Relaxed point defects in Zr2Pb (Pnma)

Each is one defect in a periodic cell, named by the atoms that it adds and removes. Nearby atoms may have rearranged, and its site needn't be the most stable one. Unless it was free, the lattice is the bulk crystal's, which may come from another functional.

One interstitial O atom (OPb8Zr16, net moment 1.2 μB), relaxed in r2SCAN with the lattice free:
25
Lattice="6.1064 4.8588 0.0277 0.0426 -4.8589 9.4258 0.0851 -19.4354 18.8516" pbc="T T T"
Zr 3.845 1.253 2.817
Pb 2.188 -1.183 3.281
Zr 0.955 -3.5 5.083
Zr 5.525 -1.183 7.512
Pb 1.114 -3.612 8.221
Zr 4.059 -3.591 9.014
Zr 2.305 -6.042 9.682
Pb 5.221 -6.042 10.647
Zr 0.813 -8.455 11.319
Zr 3.888 -8.478 12.243
Pb 2.142 -10.901 12.904
Zr 5.343 -6.042 13.76
Zr 0.997 -13.442 14.509
Pb 4.154 -8.454 15.328
Zr 2.46 -10.901 15.965
Zr 5.457 -10.901 17.01
Pb 1.156 -13.33 17.647
Zr 4.101 -13.351 18.439
Zr 2.322 -15.759 19.229
Pb 5.259 -15.759 20.014
Zr 0.856 -18.205 20.745
Zr 5.311 -15.759 23.081
O 0.624 -20.618 24.64
Pb 4.197 -18.206 24.754
Zr 2.575 -20.618 25.472
